Relaxed structures: P-3m1 Ag2F(10-10) on Pm-3m NbRh3(110)

4 cells of Ag2F(10-10) on 3 of NbRh3(110), with [0001] along [1-10]; the film is strained by −2.5% and −4.5% in the plane and +5.8% along its normal. The learned potential PET-MAD placed the film on the substrate, for up to three pairs of terminations. DFT then relaxed up to 6 Å on each side of the interface, with the rest of the substrate held and the rest of the film rigid, and the same atoms of each slab alone.

The interface (40 Ag, 20 F, 15 Nb and 45 Rh atoms), relaxed in r2SCAN+rVV10:
120
Lattice="0 5.4584 0 -11.579 0 0 0 0 40.32" pbc="T T F"
Rh -9.648 1.336 6.919
Rh -5.788 1.336 6.919
Rh -1.929 1.336 6.919
Rh -9.646 4.115 6.919
Rh -5.787 4.115 6.919
Rh -1.927 4.115 6.919
Nb -7.719 0.002 8.104
Nb -3.859 0.002 8.104
Nb 0 0.002 8.104
Rh -7.719 2.73 8.209
Rh -3.859 2.73 8.209
Rh 0.001 2.73 8.209
Rh -9.649 1.363 9.534
Rh -5.789 1.363 9.534
Rh -1.929 1.363 9.534
Rh -9.65 4.095 9.535
Rh -5.79 4.095 9.535
Rh -1.93 4.095 9.535
Rh -7.719 0 10.895
Rh -3.859 0 10.895
Rh 0 0 10.895
Nb -7.719 2.732 10.861
Nb -3.86 2.732 10.861
Nb 0 2.732 10.861
Rh -9.649 1.365 12.233
Rh -5.79 1.365 12.233
Rh -1.93 1.365 12.233
Rh -9.649 4.094 12.233
Rh -5.79 4.094 12.233
Rh -1.93 4.094 12.233
Nb -7.719 0 13.597
Nb -3.86 0 13.597
Nb 0 0 13.597
Rh -7.719 2.729 13.597
Rh -3.86 2.729 13.597
Rh 0 2.729 13.597
Rh -5.79 1.357 14.935
Rh -9.66 1.362 14.963
Rh -1.919 1.362 14.963
Rh -9.664 4.1 14.97
Rh -5.79 4.098 14.956
Rh -1.915 4.1 14.97
Rh 0 0.007 16.328
Nb -7.761 2.751 16.284
Nb -3.819 2.75 16.282
Rh -7.731 5.457 16.334
Rh -3.849 5.457 16.333
Nb 0 2.753 16.371
Rh -5.79 1.391 17.594
Rh -9.608 1.351 17.742
Rh -1.972 1.351 17.742
Rh -5.79 4.131 17.672
Rh -9.628 4.136 17.834
Rh -1.952 4.136 17.834
Nb -0.002 0.011 18.948
Rh -7.649 2.733 18.888
Rh -3.931 2.732 18.886
Rh -0.001 2.654 18.901
Nb -7.575 0.107 19.039
Nb -4.004 0.107 19.039
F -5.789 0.262 20.388
Ag -9.736 3.432 20.645
Ag -1.851 3.425 20.647
F -8.352 0.341 20.899
F -3.228 0.337 20.9
F -0.006 0.14 20.953
Ag -7.115 3.512 21.375
Ag -4.48 3.51 21.368
Ag -10.096 1.421 22.445
Ag -1.494 1.417 22.452
Ag -7.203 1.286 22.837
Ag -4.391 1.284 22.831
Ag -0.007 3.684 22.936
Ag -8.791 3.498 23.586
Ag -2.804 3.498 23.58
Ag -5.794 3.493 23.796
F -10.191 5.29 24.228
F -1.403 5.285 24.237
F -7.312 5.192 24.583
F -4.28 5.194 24.581
Ag -0.007 1.664 25.03
Ag -8.772 1.44 25.426
Ag -2.822 1.442 25.424
Ag -5.796 1.401 25.502
Ag -10.159 3.63 26.278
Ag -1.434 3.629 26.278
Ag -7.269 3.546 26.362
Ag -4.324 3.547 26.362
F -8.691 5.288 27.262
F -5.796 5.288 27.262
F -2.901 5.288 27.262
F -0.006 5.288 27.262
Ag -10.138 1.504 28.15
Ag -7.243 1.504 28.15
Ag -4.348 1.504 28.15
Ag -1.454 1.504 28.15
Ag -8.693 3.673 29.048
Ag -5.798 3.673 29.048
Ag -2.904 3.673 29.048
Ag -0.009 3.673 29.048
F -10.138 5.124 30.217
F -7.244 5.124 30.217
F -4.349 5.124 30.217
F -1.454 5.124 30.217
Ag -8.694 1.526 30.731
Ag -5.799 1.526 30.731
Ag -2.904 1.526 30.731
Ag -0.009 1.526 30.731
Ag -10.145 3.466 32.078
Ag -7.25 3.466 32.078
Ag -4.355 3.466 32.078
Ag -1.46 3.466 32.078
Ag -10.14 1.021 33.128
Ag -7.245 1.021 33.128
Ag -4.35 1.021 33.128
Ag -1.455 1.021 33.128
F -8.688 4.726 33.436
F -5.793 4.726 33.436
F -2.898 4.726 33.436
F -0.004 4.726 33.436

The strained slab of P-3m1 Ag2F(10-10) alone (40 Ag and 20 F atoms), relaxed in r2SCAN+rVV10:
60
Lattice="0 5.4584 0 -11.579 0 0 0 0 25.6" pbc="T T F"
F -2.908 0.348 6.611
F -0.017 0.344 6.617
F -8.702 0.351 6.606
F -5.805 0.354 6.601
Ag -10.144 4.036 6.927
Ag -7.251 4.046 6.926
Ag -4.36 4.043 6.927
Ag -1.465 4.034 6.927
Ag -10.146 1.587 8.006
Ag -7.252 1.593 7.994
Ag -4.357 1.592 7.998
Ag -1.463 1.585 8.008
Ag -8.697 3.574 9.293
Ag -5.804 3.574 9.293
Ag -2.911 3.573 9.293
Ag -0.014 3.573 9.293
F -10.144 5.422 9.914
F -7.25 5.429 9.903
F -4.353 5.427 9.906
F -1.459 5.42 9.916
Ag -8.694 1.476 11.013
Ag -5.799 1.476 11.012
Ag -2.905 1.477 11.013
Ag -0.01 1.477 11.013
Ag -10.14 3.632 11.896
Ag -7.245 3.632 11.894
Ag -4.351 3.632 11.895
Ag -1.456 3.632 11.896
F -8.687 5.321 12.858
F -5.792 5.321 12.858
F -2.897 5.321 12.858
F -0.002 5.321 12.858
Ag -10.134 1.536 13.747
Ag -7.239 1.536 13.747
Ag -4.345 1.536 13.747
Ag -1.45 1.536 13.747
Ag -8.69 3.706 14.645
Ag -5.795 3.706 14.645
Ag -2.9 3.706 14.645
Ag -0.005 3.706 14.645
F -10.135 5.157 15.814
F -7.24 5.157 15.814
F -4.345 5.157 15.814
F -1.45 5.157 15.814
Ag -8.69 1.558 16.328
Ag -5.795 1.558 16.328
Ag -2.9 1.558 16.328
Ag -0.005 1.558 16.328
Ag -10.141 3.499 17.675
Ag -7.246 3.499 17.675
Ag -4.351 3.499 17.675
Ag -1.457 3.499 17.675
Ag -10.136 1.054 18.725
Ag -7.241 1.054 18.725
Ag -4.346 1.054 18.725
Ag -1.451 1.054 18.725
F -8.684 4.759 19.033
F -5.789 4.759 19.033
F -2.895 4.759 19.033
F 0 4.759 19.033

The interface (40 Ag, 20 F, 15 Nb and 45 Rh atoms), relaxed in r2SCAN+rVV10:
120
Lattice="0 5.4584 0 -11.579 0 0 0 0 40.32" pbc="T T F"
Rh -9.643 4.482 6.768
Rh -5.784 4.482 6.768
Rh -1.924 4.482 6.768
Nb -7.72 0.073 7.996
Nb -3.86 0.073 7.996
Nb 0 0.073 7.996
Rh -7.719 2.753 8.007
Rh -3.86 2.753 8.007
Rh 0 2.753 8.007
Rh -9.65 1.392 9.316
Rh -5.79 1.392 9.316
Rh -1.931 1.392 9.316
Rh -9.648 4.101 9.328
Rh -5.789 4.101 9.328
Rh -1.929 4.101 9.328
Nb -7.721 2.731 10.646
Nb -3.861 2.731 10.646
Nb -0.001 2.731 10.646
Rh -7.719 0.003 10.677
Rh -3.86 0.003 10.677
Rh 0 0.003 10.677
Rh -9.649 1.357 12.042
Rh -5.789 1.357 12.042
Rh -1.929 1.357 12.042
Rh -9.65 4.09 12.035
Rh -5.79 4.09 12.035
Rh -1.93 4.09 12.035
Nb -7.719 0 13.387
Nb -3.86 0 13.387
Nb 0 0 13.387
Rh -7.719 2.729 13.387
Rh -3.86 2.729 13.387
Rh 0 2.729 13.387
Rh -9.649 1.359 14.748
Rh -5.794 1.36 14.747
Rh -1.926 1.36 14.747
Rh -9.649 4.095 14.745
Rh -5.793 4.094 14.741
Rh -1.927 4.094 14.741
Rh -11.574 0.014 16.126
Rh -7.725 0.014 16.126
Rh -3.86 0.012 16.114
Nb -11.576 2.721 16.128
Nb -7.723 2.721 16.128
Nb -3.86 2.718 16.129
Rh -9.65 1.388 17.489
Rh -5.794 1.391 17.464
Rh -1.926 1.391 17.465
Rh -9.65 4.123 17.495
Rh -5.799 4.137 17.468
Rh -1.921 4.137 17.469
Rh -3.861 2.771 18.733
Rh -7.715 2.785 18.754
Rh -0.006 2.785 18.754
Nb -11.577 5.425 18.813
Nb -7.722 5.425 18.813
Nb -3.861 5.441 18.8
Rh -5.739 4.248 20.105
Rh -1.982 4.248 20.105
Rh -9.649 4.277 20.155
Ag -5.671 1.529 20.433
Ag -2.054 1.528 20.434
Ag -8.338 1.51 21.048
Ag -10.97 1.511 21.051
Ag -3.864 0.139 22.04
F -11.018 3.682 22.03
F -8.293 3.681 22.03
F -5.335 3.578 22.082
F -2.394 3.578 22.082
Ag -6.74 5.403 22.673
Ag -0.991 5.403 22.676
Ag -9.655 5.386 22.983
Ag -5.264 1.986 23.715
Ag -2.468 1.987 23.715
Ag -11.147 2.061 23.823
Ag -8.164 2.06 23.822
F -3.867 3.744 24.648
F -6.759 3.758 24.637
F -0.973 3.758 24.639
F -9.656 3.722 24.749
Ag -5.299 5.398 25.462
Ag -2.435 5.399 25.462
Ag -11.127 5.421 25.553
Ag -8.185 5.421 25.553
Ag -6.728 2.096 26.443
Ag -3.867 2.086 26.42
Ag -1.006 2.096 26.443
Ag -9.656 2.083 26.487
F -11.103 3.815 27.386
F -8.208 3.815 27.386
F -5.314 3.815 27.386
F -2.419 3.815 27.386
Ag -9.656 0.03 28.274
Ag -6.761 0.03 28.274
Ag -3.866 0.03 28.274
Ag -0.971 0.03 28.274
Ag -11.106 2.2 29.172
Ag -8.211 2.2 29.172
Ag -5.316 2.2 29.172
Ag -2.421 2.2 29.172
F -9.656 3.651 30.342
F -6.761 3.651 30.342
F -3.867 3.651 30.342
F -0.972 3.651 30.342
Ag -11.106 0.052 30.855
Ag -8.211 0.052 30.855
Ag -5.317 0.052 30.855
Ag -2.422 0.052 30.855
Ag -9.662 1.993 32.203
Ag -6.768 1.993 32.203
Ag -3.873 1.993 32.203
Ag -0.978 1.993 32.203
Ag -9.657 5.006 33.252
Ag -6.763 5.006 33.252
Ag -3.868 5.006 33.252
Ag -0.973 5.006 33.252
F -11.1 3.253 33.561
F -8.206 3.253 33.561
F -5.311 3.253 33.561
F -2.416 3.253 33.561

The interface (40 Ag, 20 F, 15 Nb and 45 Rh atoms), relaxed in r2SCAN+rVV10:
120
Lattice="0 5.4584 0 -11.579 0 0 0 0 40.32" pbc="T T F"
Rh -7.721 5.45 6.99
Rh -3.862 5.45 6.99
Rh -0.002 5.45 6.99
Nb -7.72 2.726 7.071
Nb -3.86 2.726 7.071
Nb 0 2.726 7.071
Rh -9.649 1.375 8.169
Rh -5.789 1.375 8.169
Rh -1.93 1.375 8.169
Rh -9.651 4.073 8.168
Rh -5.791 4.073 8.168
Rh -1.931 4.073 8.168
Nb -7.72 0 9.597
Nb -3.861 0 9.597
Nb -0.001 0 9.597
Rh -7.72 2.725 9.588
Rh -3.86 2.725 9.588
Rh -0.001 2.725 9.588
Rh -9.649 1.361 10.962
Rh -5.79 1.361 10.962
Rh -1.93 1.361 10.962
Rh -9.649 4.092 10.963
Rh -5.789 4.092 10.963
Rh -1.929 4.092 10.963
Rh -7.719 0 12.327
Rh -3.86 0 12.327
Rh 0 0 12.327
Nb -7.719 2.729 12.327
Nb -3.86 2.729 12.327
Nb 0 2.729 12.327
Rh -9.649 1.365 13.692
Rh -5.79 1.365 13.692
Rh -1.93 1.365 13.692
Rh -9.649 4.094 13.692
Rh -5.79 4.094 13.692
Rh -1.93 4.094 13.692
Rh -7.727 2.726 15.047
Rh -3.852 2.726 15.046
Rh 0 2.725 15.063
Nb -7.733 5.454 15.056
Nb -3.847 5.453 15.056
Nb 0 5.453 15.07
Rh -9.664 1.367 16.399
Rh -5.79 1.366 16.375
Rh -1.915 1.366 16.398
Rh -9.668 4.075 16.415
Rh -5.79 4.077 16.39
Rh -1.91 4.074 16.415
Rh -7.702 0.008 17.674
Rh -3.877 0.006 17.672
Rh 0 0.007 17.735
Nb -7.703 2.734 17.797
Nb -3.877 2.733 17.795
Nb 0 2.735 17.93
Rh -9.581 1.338 19.045
Rh -5.786 1.335 19.042
Rh -2 1.335 19.043
Rh -5.791 4.11 19.042
Rh -9.565 4.157 19.05
Rh -2.013 4.155 19.05
Ag -7.554 2.63 20.698
Ag -4.017 2.64 20.694
F -8.857 4.8 21.061
F -2.724 4.794 21.062
Ag -10.259 2.675 21.202
Ag -1.305 2.663 21.194
F -5.794 4.466 21.224
F -0.004 4.466 22.049
Ag -4.355 0.544 22.343
Ag -7.232 0.538 22.36
Ag -10.07 0.526 22.76
Ag -1.518 0.523 22.763
Ag -5.791 2.747 23.141
Ag -8.603 2.668 23.513
Ag -2.978 2.67 23.505
Ag -0.004 2.649 23.73
F -7.204 4.41 24.243
F -4.374 4.417 24.227
F -10.053 4.342 24.536
F -1.529 4.342 24.54
Ag -5.789 0.717 25.078
Ag -8.623 0.6 25.346
Ag -2.959 0.602 25.344
Ag -0.001 0.547 25.396
Ag -7.214 2.764 26.215
Ag -4.365 2.769 26.209
Ag -10.114 2.702 26.29
Ag -1.467 2.702 26.291
F -8.684 4.442 27.186
F -5.789 4.442 27.186
F -2.894 4.442 27.186
F 0.001 4.442 27.186
Ag -10.131 0.657 28.074
Ag -7.236 0.657 28.074
Ag -4.342 0.657 28.074
Ag -1.447 0.657 28.074
Ag -8.687 2.827 28.972
Ag -5.792 2.827 28.972
Ag -2.897 2.827 28.972
Ag -0.002 2.827 28.972
F -10.132 4.278 30.141
F -7.237 4.278 30.141
F -4.342 4.278 30.141
F -1.447 4.278 30.141
Ag -8.687 0.679 30.655
Ag -5.792 0.679 30.655
Ag -2.897 0.679 30.655
Ag -0.003 0.679 30.655
Ag -10.138 2.62 32.002
Ag -7.243 2.62 32.002
Ag -4.348 2.62 32.002
Ag -1.454 2.62 32.002
Ag -10.133 0.175 33.052
Ag -7.238 0.175 33.052
Ag -4.343 0.175 33.052
Ag -1.448 0.175 33.052
F -11.576 3.88 33.36
F -8.681 3.88 33.36
F -5.786 3.88 33.36
F -2.892 3.88 33.36
